Relaxed surfaces of Bi2OSe2 (P4/nmm)

Miller indices refer to the conventional cell with roughly a = 4.1 Å, c = 15.0 Å. A slab's termination, or an adsorbate's site, needn't be the most stable one. Unless it was free, the lattice is the bulk crystal's, which may come from another functional.

A (001) slab with N added as an adsorbate (8 Bi, 1 N, 4 O and 8 Se atoms, net moment 0.1 μB), relaxed in RPBE with the first 14 atoms held:
21
Lattice="4.0633 4.0633 0 -4.0633 4.0633 0 0 0 26.3061" pbc="T T F"
Se 1.016 1.016 5.648
Se 1.016 5.079 5.648
Bi -1.016 3.047 6.386
Bi 3.047 3.047 6.386
Se -1.016 3.047 9.067
Se 3.047 3.047 9.067
Bi 1.016 1.016 10.638
Bi 1.016 5.079 10.638
O -1.016 1.016 11.903
O -3.047 3.047 11.903
O 1.016 3.047 11.903
O -1.016 5.079 11.903
Bi -1.016 3.047 13.168
Bi 3.047 3.047 13.168
Se -3.026 5.049 14.712
Se 1.021 5.069 14.736
Bi 1.209 4.75 17.4
Bi -3.112 4.892 17.402
N 3.19 3.533 17.571
Se -1.229 2.867 18.041
Se -0.842 6.427 18.977

A (001) slab with N added as an adsorbate (8 Bi, 1 N, 4 O and 8 Se atoms, net moment 1 μB), relaxed in RPBE with the first 14 atoms held:
21
Lattice="4.0633 4.0633 0 -4.0633 4.0633 0 0 0 26.3061" pbc="T T F"
Se 1.016 1.016 5.648
Se 1.016 5.079 5.648
Bi -1.016 3.047 6.386
Bi 3.047 3.047 6.386
Se -1.016 3.047 9.067
Se 3.047 3.047 9.067
Bi 1.016 1.016 10.638
Bi 1.016 5.079 10.638
O -1.016 1.016 11.903
O -3.047 3.047 11.903
O 1.016 3.047 11.903
O -1.016 5.079 11.903
Bi -1.016 3.047 13.168
Bi 3.047 3.047 13.168
Se -3.059 5.062 14.719
Se 1.032 5.063 14.723
Bi 0.884 0.905 17.403
Bi 1.164 4.966 17.406
N 3.057 3.675 17.664
Se -1.01 3.053 17.965
Se -1.004 6.719 19.207

A (001) slab with N added as an adsorbate (8 Bi, 1 N, 4 O and 8 Se atoms, net moment 0.1 μB), relaxed in RPBE with the first 14 atoms held:
21
Lattice="4.0633 4.0633 0 -4.0633 4.0633 0 0 0 26.3061" pbc="T T F"
Se 1.016 1.016 5.648
Se 1.016 5.079 5.648
Bi -1.016 3.047 6.386
Bi 3.047 3.047 6.386
Se -1.016 3.047 9.067
Se 3.047 3.047 9.067
Bi 1.016 1.016 10.638
Bi 1.016 5.079 10.638
O -1.016 1.016 11.903
O -3.047 3.047 11.903
O 1.016 3.047 11.903
O -1.016 5.079 11.903
Bi -1.016 3.047 13.168
Bi 3.047 3.047 13.168
Se 1.025 5.099 14.716
Se 0.97 1.034 14.753
Bi 0.649 5.431 17.389
Bi 0.898 1.216 17.462
Se -1.2 2.95 18.038
N -0.188 7.517 18.243
Se 2.272 3.576 19.038

A (001) slab (8 Bi, 4 O and 8 Se atoms), relaxed in RPBE with the first 14 atoms held:
20
Lattice="4.0633 4.0633 0 -4.0633 4.0633 0 0 0 26.3061" pbc="T T F"
Se 1.016 1.016 5.648
Se 1.016 5.079 5.648
Bi -1.016 3.047 6.386
Bi 3.047 3.047 6.386
Se -1.016 3.047 9.067
Se 3.047 3.047 9.067
Bi 1.016 1.016 10.638
Bi 1.016 5.079 10.638
O -1.016 1.016 11.903
O -3.047 3.047 11.903
O 1.016 3.047 11.903
O -1.016 5.079 11.903
Bi -1.016 3.047 13.168
Bi 3.047 3.047 13.168
Se -3.048 5.073 14.711
Se 1.016 5.073 14.711
Bi -3.048 5.065 17.384
Bi 1.018 5.065 17.384
Se -1.015 3.018 17.948
Se -1.015 7.078 17.943

A (001) slab with H added as an adsorbate (8 Bi, 1 H, 4 O and 8 Se atoms), relaxed in RPBE with the first 14 atoms held:
21
Lattice="4.0633 4.0633 0 -4.0633 4.0633 0 0 0 26.3061" pbc="T T F"
Se 1.016 1.016 5.648
Se 1.016 5.079 5.648
Bi -1.016 3.047 6.386
Bi 3.047 3.047 6.386
Se -1.016 3.047 9.067
Se 3.047 3.047 9.067
Bi 1.016 1.016 10.638
Bi 1.016 5.079 10.638
O -1.016 1.016 11.903
O -3.047 3.047 11.903
O 1.016 3.047 11.903
O -1.016 5.079 11.903
Bi -1.016 3.047 13.168
Bi 3.047 3.047 13.168
Se 1.021 5.085 14.725
Se -3.058 5.067 14.768
Bi 1.049 5.108 17.407
Bi -2.836 5.286 17.429
Se -0.921 3.134 17.855
Se -0.61 7.496 19.089
H -0.163 7.903 20.467

A (001) slab with H added as an adsorbate (8 Bi, 1 H, 4 O and 8 Se atoms, net moment 1 μB), relaxed in RPBE with the first 14 atoms held:
21
Lattice="4.0633 4.0633 0 -4.0633 4.0633 0 0 0 26.3061" pbc="T T F"
Se 1.016 1.016 5.648
Se 1.016 5.079 5.648
Bi -1.016 3.047 6.386
Bi 3.047 3.047 6.386
Se -1.016 3.047 9.067
Se 3.047 3.047 9.067
Bi 1.016 1.016 10.638
Bi 1.016 5.079 10.638
O -1.016 1.016 11.903
O -3.047 3.047 11.903
O 1.016 3.047 11.903
O -1.016 5.079 11.903
Bi -1.016 3.047 13.168
Bi 3.047 3.047 13.168
Se -3.047 5.074 14.647
Se 1.016 5.073 14.769
Bi 1.013 5.067 17.43
Bi -3.039 5.062 17.659
Se -1.014 3.041 18.159
Se -1.012 7.108 18.157
H 1.012 1.022 19.543

A (001) slab with H added as an adsorbate (8 Bi, 1 H, 4 O and 8 Se atoms, net moment 0.8 μB), relaxed in RPBE with the first 14 atoms held:
21
Lattice="4.0633 4.0633 0 -4.0633 4.0633 0 0 0 26.3061" pbc="T T F"
Se 1.016 1.016 5.648
Se 1.016 5.079 5.648
Bi -1.016 3.047 6.386
Bi 3.047 3.047 6.386
Se -1.016 3.047 9.067
Se 3.047 3.047 9.067
Bi 1.016 1.016 10.638
Bi 1.016 5.079 10.638
O -1.016 1.016 11.903
O -3.047 3.047 11.903
O 1.016 3.047 11.903
O -1.016 5.079 11.903
Bi -1.016 3.047 13.168
Bi 3.047 3.047 13.168
Se -2.898 5.076 14.843
Se 1.165 5.087 14.841
Bi -1.353 4.762 17.085
Bi 2.715 5.409 17.08
Se 1.212 3.05 18.428
Se -2.984 3.051 18.495
H 1.894 3.036 19.751

A (001) slab (4 Bi, 2 O and 4 Se atoms), relaxed in r2SCAN:
10
Lattice="4.0633 0 0 0 4.0633 0 0 0 26.2084" pbc="T T F"
Se 1.016 1.016 7.124
Bi 3.047 3.047 7.769
Se 3.047 3.047 10.402
Bi 1.016 1.016 11.886
O 3.047 1.016 13.104
O 1.016 3.047 13.104
Bi 3.047 3.047 14.322
Se 1.016 1.016 15.806
Bi 1.016 1.016 18.439
Se 3.047 3.047 19.084

A (001) slab with CO added as an adsorbate (16 Bi, 1 C, 9 O and 16 Se atoms), relaxed in r2SCAN with the first 24 atoms held:
42
Lattice="8.1266 0 0 0 8.1266 0 0 0 26.2084" pbc="T T F"
Se 1.016 1.016 5.874
Se 5.079 1.016 5.874
Se 1.016 5.079 5.874
Se 5.079 5.079 5.874
Bi 3.047 3.047 6.519
Bi 7.111 3.047 6.519
Bi 3.047 7.111 6.519
Bi 7.111 7.111 6.519
Se 3.047 3.047 9.152
Se 7.111 3.047 9.152
Se 3.047 7.111 9.152
Se 7.111 7.111 9.152
Bi 1.016 1.016 10.636
Bi 5.079 1.016 10.636
Bi 1.016 5.079 10.636
Bi 5.079 5.079 10.636
O 3.047 1.016 11.854
O 7.111 1.016 11.854
O 1.016 3.047 11.854
O 5.079 3.047 11.854
O 3.047 5.079 11.854
O 7.111 5.079 11.854
O 1.016 7.111 11.854
O 5.079 7.111 11.854
Bi 3.048 3.044 13.072
Bi 7.116 3.044 13.072
Bi 3.046 7.111 13.072
Bi 7.113 7.112 13.073
Se 1.01 1.016 14.556
Se 5.074 1.017 14.555
Se 1.011 5.08 14.554
Se 5.075 5.08 14.555
Bi 1.081 1.016 17.199
Bi 5.144 1.018 17.189
Bi 1.077 5.083 17.188
Bi 5.141 5.084 17.188
Se 3.305 3.05 17.855
Se 7.368 3.055 17.856
Se 3.308 7.116 17.858
Se 7.365 7.11 17.857
C 1.217 1.285 20.57
O 1.213 1.619 21.645

A (001) slab (16 Bi, 8 O and 16 Se atoms), relaxed in HSE06+D4 with the first 24 atoms held:
40
Lattice="8.1266 0 0 0 8.1266 0 0 0 26.2084" pbc="T T F"
Se 1.016 1.016 5.874
Se 5.079 1.016 5.874
Se 1.016 5.079 5.874
Se 5.079 5.079 5.874
Bi 3.047 3.047 6.519
Bi 7.111 3.047 6.519
Bi 3.047 7.111 6.519
Bi 7.111 7.111 6.519
Se 3.047 3.047 9.152
Se 7.111 3.047 9.152
Se 3.047 7.111 9.152
Se 7.111 7.111 9.152
Bi 1.016 1.016 10.636
Bi 5.079 1.016 10.636
Bi 1.016 5.079 10.636
Bi 5.079 5.079 10.636
O 3.047 1.016 11.854
O 7.111 1.016 11.854
O 1.016 3.047 11.854
O 5.079 3.047 11.854
O 3.047 5.079 11.854
O 7.111 5.079 11.854
O 1.016 7.111 11.854
O 5.079 7.111 11.854
Bi 3.047 3.047 13.049
Bi 7.111 3.047 13.049
Bi 3.047 7.111 13.049
Bi 7.111 7.111 13.049
Se 1.016 1.016 14.451
Se 5.079 1.016 14.451
Se 1.016 5.079 14.451
Se 5.079 5.079 14.451
Bi 1.016 1.016 17.048
Bi 5.079 1.016 17.048
Bi 1.016 5.079 17.048
Bi 5.079 5.079 17.048
Se 3.047 3.047 17.584
Se 7.111 3.047 17.584
Se 3.047 7.111 17.584
Se 7.111 7.111 17.584

A (001) slab with C added as an adsorbate (8 Bi, 1 C, 4 O and 8 Se atoms), relaxed in RPBE with the first 14 atoms held:
21
Lattice="4.0633 4.0633 0 -4.0633 4.0633 0 0 0 26.3061" pbc="T T F"
Se 1.016 1.016 5.648
Se 1.016 5.079 5.648
Bi -1.016 3.047 6.386
Bi 3.047 3.047 6.386
Se -1.016 3.047 9.067
Se 3.047 3.047 9.067
Bi 1.016 1.016 10.638
Bi 1.016 5.079 10.638
O -1.016 1.016 11.903
O -3.047 3.047 11.903
O 1.016 3.047 11.903
O -1.016 5.079 11.903
Bi -1.016 3.047 13.168
Bi 3.047 3.047 13.168
Se 0.926 0.992 14.804
Se 0.989 5.125 14.769
Bi -0.135 5.923 17.068
Bi -3.246 4.818 17.532
C 0.609 4.53 18.778
Se 2.321 4.149 19.328
Se -0.884 3.877 19.625

A (001) slab with C added as an adsorbate (8 Bi, 1 C, 4 O and 8 Se atoms), relaxed in RPBE with the first 14 atoms held:
21
Lattice="4.0633 4.0633 0 -4.0633 4.0633 0 0 0 26.3061" pbc="T T F"
Se 1.016 1.016 5.648
Se 1.016 5.079 5.648
Bi -1.016 3.047 6.386
Bi 3.047 3.047 6.386
Se -1.016 3.047 9.067
Se 3.047 3.047 9.067
Bi 1.016 1.016 10.638
Bi 1.016 5.079 10.638
O -1.016 1.016 11.903
O -3.047 3.047 11.903
O 1.016 3.047 11.903
O -1.016 5.079 11.903
Bi -1.016 3.047 13.168
Bi 3.047 3.047 13.168
Se -2.993 5.078 14.738
Se 0.972 5.086 14.742
Bi 0.662 5.349 17.363
Bi -2.51 5.461 17.379
Se -1.008 3.177 18.021
C -2.3 5.457 20.194
Se -3.024 4.882 21.624
